Relaxed structures: F-43m CuCl(110) on P63mc AlN(11-20)

4 cells of CuCl(110) on 3 of AlN(11-20), with [001] along [1-100]; the film is strained by +0.8% and −1.1% in the plane and +0.1% along its normal. The learned potential PET-MAD placed the film on the substrate, for up to three pairs of terminations. DFT then relaxed up to 6 Å on each side of the interface, with the rest of the substrate held and the rest of the film rigid, and the same atoms of each slab alone.

The interface (72 Al, 48 Cl, 48 Cu and 72 N atoms), relaxed in r2SCAN+rVV10:
240
Lattice="0 5.3721 0 -14.9154 0 0 0 0 53.76" pbc="T T F"
N -11.808 0.896 7.05
N -6.837 0.896 7.05
N -1.865 0.896 7.05
N -14.293 4.478 7.052
N -9.321 4.478 7.052
N -4.349 4.478 7.052
Al -10.046 0.734 7.222
Al -5.074 0.734 7.222
Al -0.102 0.734 7.222
Al -12.53 4.64 7.219
Al -7.559 4.64 7.219
Al -2.587 4.64 7.219
Al -12.428 1.804 8.534
Al -7.456 1.804 8.534
Al -2.484 1.804 8.534
Al -9.943 3.568 8.533
Al -4.971 3.568 8.533
Al 0.001 3.568 8.533
N -14.324 1.79 8.571
N -9.353 1.79 8.571
N -4.381 1.79 8.571
N -11.838 3.582 8.569
N -6.867 3.582 8.569
N -1.895 3.582 8.569
N -11.853 0.905 10.127
Al -9.953 0.891 10.146
N -6.881 0.905 10.127
Al -4.981 0.891 10.146
N -1.909 0.905 10.127
Al -0.009 0.891 10.146
N -14.338 4.468 10.126
Al -12.438 4.482 10.145
N -9.366 4.468 10.126
Al -7.466 4.482 10.145
N -4.395 4.468 10.126
Al -2.494 4.482 10.145
N -14.333 1.79 11.679
Al -12.438 1.794 11.681
N -9.361 1.79 11.679
Al -7.466 1.794 11.681
N -4.39 1.79 11.679
Al -2.494 1.794 11.681
N -11.848 3.582 11.678
Al -9.952 3.579 11.681
N -6.876 3.582 11.678
Al -4.98 3.579 11.681
N -1.904 3.582 11.678
Al -0.009 3.579 11.681
N -11.849 0.895 13.227
Al -9.952 0.895 13.227
N -6.878 0.895 13.227
Al -4.98 0.895 13.227
N -1.906 0.895 13.227
Al -0.008 0.895 13.227
N -14.335 4.477 13.227
Al -12.438 4.477 13.227
N -9.364 4.477 13.227
Al -7.466 4.477 13.227
N -4.392 4.477 13.227
Al -2.494 4.477 13.227
N -14.335 1.791 14.778
Al -12.438 1.791 14.778
N -9.364 1.791 14.778
Al -7.466 1.791 14.778
N -4.392 1.791 14.778
Al -2.494 1.791 14.778
N -11.849 3.581 14.778
Al -9.952 3.581 14.778
N -6.878 3.581 14.778
Al -4.98 3.581 14.778
N -1.906 3.581 14.778
Al -0.008 3.581 14.778
N -11.849 0.895 16.329
Al -9.952 0.895 16.329
N -6.878 0.895 16.329
Al -4.98 0.895 16.329
N -1.906 0.895 16.329
Al -0.008 0.895 16.329
N -14.335 4.477 16.329
Al -12.438 4.477 16.329
N -9.364 4.477 16.329
Al -7.466 4.477 16.329
N -4.392 4.477 16.329
Al -2.494 4.477 16.329
N -14.335 1.791 17.88
Al -12.438 1.791 17.88
N -9.364 1.791 17.88
Al -7.466 1.791 17.88
N -4.392 1.791 17.88
Al -2.494 1.791 17.88
N -11.849 3.581 17.88
Al -9.952 3.581 17.88
N -6.878 3.581 17.88
Al -4.98 3.581 17.88
N -1.906 3.581 17.88
Al -0.008 3.581 17.88
N -11.842 0.896 19.435
Al -9.947 0.896 19.434
N -6.879 0.895 19.44
Al -4.984 0.899 19.442
N -1.908 0.892 19.418
Al -0.007 0.894 19.423
N -14.33 4.481 19.419
Al -12.433 4.477 19.438
N -9.358 4.475 19.437
Al -7.459 4.471 19.445
N -4.4 4.477 19.439
Al -2.502 4.478 19.426
N -14.332 1.8 20.945
Al -2.502 1.798 20.948
Al -12.441 1.793 20.987
N -9.358 1.783 20.986
Al -7.459 1.779 21.004
N -4.401 1.792 21
N -11.837 3.585 20.997
Al -9.942 3.577 20.981
N -6.886 3.58 21.01
Al -4.985 3.588 21.002
N -1.912 3.585 20.968
Al -0.009 3.584 20.961
Al -14.905 0.918 22.529
N -1.884 0.884 22.478
N -14.324 4.512 22.489
Al -2.49 4.498 22.529
N -11.843 0.891 22.553
Al -9.961 0.898 22.551
N -6.865 0.867 22.571
Al -4.972 0.901 22.591
Al -12.452 4.486 22.553
N -9.361 4.488 22.571
Al -7.453 4.456 22.602
N -4.378 4.496 22.555
Al -2.483 1.9 23.869
Al -10.075 3.483 23.944
N -14.328 1.837 23.983
Al -12.541 1.827 24.03
Al -7.51 1.823 24.034
N -9.341 1.851 24.007
Al -0.006 3.529 23.954
N -1.827 3.584 23.98
N -4.303 1.843 24.062
N -6.806 3.508 24.065
N -11.88 3.563 24.105
Al -4.966 3.558 24.064
Cu -13.045 4.178 25.556
Cu -9.617 1.142 25.876
Cu -2.035 3.372 25.887
Cl -7.387 0.65 26.045
Cl -11.818 0.8 26
Cu -3.791 1.526 25.955
Cu -6.901 3.673 25.99
Cl -4.295 4.614 26.027
Cl -0.145 5.019 26.18
Cl -9.889 3.636 27.108
Cu -0.193 1.436 27.716
Cl -2.421 2.361 27.787
Cl -13.356 2.851 27.858
Cl -6.484 2.952 28.028
Cu -11.123 1.948 28.183
Cu -8.625 1.99 28.192
Cu -9.936 3.854 29.413
Cu -2.62 4.051 29.417
Cl -4.265 0.232 29.538
Cl -0.658 0.095 29.625
Cl -11.671 0.2 29.565
Cl -8.222 0.222 29.574
Cu -13.639 4.323 29.588
Cu -6.179 4.501 29.724
Cu -11.76 1.53 31.445
Cu -8.032 1.53 31.445
Cu -4.303 1.53 31.445
Cu -0.574 1.53 31.445
Cl -13.625 2.891 31.445
Cl -9.896 2.891 31.445
Cl -6.167 2.891 31.445
Cl -2.438 2.891 31.445
Cl -11.76 0.205 33.33
Cl -8.032 0.205 33.33
Cl -4.303 0.205 33.33
Cl -0.574 0.205 33.33
Cu -13.625 4.216 33.33
Cu -9.896 4.216 33.33
Cu -6.167 4.216 33.33
Cu -2.438 4.216 33.33
Cu -11.76 1.53 35.215
Cu -8.032 1.53 35.215
Cu -4.303 1.53 35.215
Cu -0.574 1.53 35.215
Cl -13.625 2.891 35.215
Cl -9.896 2.891 35.215
Cl -6.167 2.891 35.215
Cl -2.438 2.891 35.215
Cl -11.76 0.205 37.1
Cl -8.032 0.205 37.1
Cl -4.303 0.205 37.1
Cl -0.574 0.205 37.1
Cu -13.625 4.216 37.1
Cu -9.896 4.216 37.1
Cu -6.167 4.216 37.1
Cu -2.438 4.216 37.1
Cu -11.76 1.53 38.985
Cu -8.032 1.53 38.985
Cu -4.303 1.53 38.985
Cu -0.574 1.53 38.985
Cl -13.625 2.891 38.985
Cl -9.896 2.891 38.985
Cl -6.167 2.891 38.985
Cl -2.438 2.891 38.985
Cl -11.76 0.205 40.871
Cl -8.032 0.205 40.871
Cl -4.303 0.205 40.871
Cl -0.574 0.205 40.871
Cu -13.625 4.216 40.871
Cu -9.896 4.216 40.871
Cu -6.167 4.216 40.871
Cu -2.438 4.216 40.871
Cl -13.626 2.678 42.559
Cl -9.897 2.678 42.559
Cl -6.168 2.678 42.559
Cl -2.439 2.678 42.559
Cu -11.764 1.407 43.12
Cu -8.035 1.407 43.12
Cu -4.306 1.407 43.12
Cu -0.577 1.407 43.12
Cl -11.755 5.084 44.588
Cl -8.026 5.084 44.588
Cl -4.297 5.084 44.588
Cl -0.569 5.084 44.588
Cu -13.612 3.368 44.691
Cu -9.884 3.368 44.691
Cu -6.155 3.368 44.691
Cu -2.426 3.368 44.691
Cu -11.748 1.73 45.659
Cu -8.019 1.73 45.659
Cu -4.29 1.73 45.659
Cu -0.561 1.73 45.659
Cl -13.615 2.522 46.735
Cl -9.886 2.522 46.735
Cl -6.157 2.522 46.735
Cl -2.428 2.522 46.735

The strained slab of F-43m CuCl(110) alone (48 Cl and 48 Cu atoms), relaxed in r2SCAN+rVV10:
96
Lattice="0 5.3721 0 -14.9154 0 0 0 0 34.56" pbc="T T F"
Cl -11.763 5.219 6.707
Cl -8.033 5.217 6.705
Cl -4.302 5.217 6.705
Cl -0.577 5.216 6.7
Cu -13.625 4.428 7.776
Cu -9.896 4.432 7.784
Cu -6.167 4.432 7.784
Cu -2.439 4.426 7.775
Cu -11.769 0.694 8.749
Cu -8.033 0.701 8.746
Cu -4.302 0.695 8.747
Cu -0.58 0.692 8.745
Cl -13.63 2.409 8.846
Cl -9.901 2.41 8.849
Cl -6.169 2.409 8.85
Cl -2.44 2.41 8.847
Cu -13.632 4.101 10.319
Cu -9.902 4.101 10.324
Cu -6.177 4.101 10.324
Cu -2.446 4.102 10.32
Cl -11.766 0.005 10.882
Cl -8.038 0.007 10.88
Cl -4.308 0.005 10.882
Cl -0.579 0.005 10.881
Cu -11.766 1.544 12.569
Cu -8.037 1.544 12.569
Cu -4.308 1.544 12.569
Cu -0.579 1.544 12.569
Cl -13.63 2.905 12.569
Cl -9.901 2.905 12.569
Cl -6.172 2.905 12.569
Cl -2.443 2.905 12.569
Cl -11.766 0.219 14.455
Cl -8.037 0.219 14.455
Cl -4.308 0.219 14.455
Cl -0.579 0.219 14.455
Cu -13.63 4.23 14.455
Cu -9.901 4.23 14.455
Cu -6.172 4.23 14.455
Cu -2.443 4.23 14.455
Cu -11.766 1.544 16.34
Cu -8.037 1.544 16.34
Cu -4.308 1.544 16.34
Cu -0.579 1.544 16.34
Cl -13.63 2.905 16.34
Cl -9.901 2.905 16.34
Cl -6.172 2.905 16.34
Cl -2.443 2.905 16.34
Cl -11.766 0.219 18.225
Cl -8.037 0.219 18.225
Cl -4.308 0.219 18.225
Cl -0.579 0.219 18.225
Cu -13.63 4.23 18.225
Cu -9.901 4.23 18.225
Cu -6.172 4.23 18.225
Cu -2.443 4.23 18.225
Cu -11.766 1.544 20.11
Cu -8.037 1.544 20.11
Cu -4.308 1.544 20.11
Cu -0.579 1.544 20.11
Cl -13.63 2.905 20.11
Cl -9.901 2.905 20.11
Cl -6.172 2.905 20.11
Cl -2.443 2.905 20.11
Cl -11.766 0.219 21.995
Cl -8.037 0.219 21.995
Cl -4.308 0.219 21.995
Cl -0.579 0.219 21.995
Cu -13.63 4.23 21.995
Cu -9.901 4.23 21.995
Cu -6.172 4.23 21.995
Cu -2.443 4.23 21.995
Cl -13.631 2.692 23.684
Cl -9.902 2.692 23.684
Cl -6.173 2.692 23.684
Cl -2.444 2.692 23.684
Cu -11.769 1.42 24.245
Cu -8.04 1.42 24.245
Cu -4.311 1.42 24.245
Cu -0.582 1.42 24.245
Cl -11.76 5.098 25.713
Cl -8.031 5.098 25.713
Cl -4.302 5.098 25.713
Cl -0.574 5.098 25.713
Cu -13.618 3.381 25.816
Cu -9.889 3.381 25.816
Cu -6.16 3.381 25.816
Cu -2.431 3.381 25.816
Cu -11.753 1.743 26.784
Cu -8.024 1.743 26.784
Cu -4.295 1.743 26.784
Cu -0.567 1.743 26.784
Cl -13.62 2.536 27.86
Cl -9.891 2.536 27.86
Cl -6.162 2.536 27.86
Cl -2.433 2.536 27.86
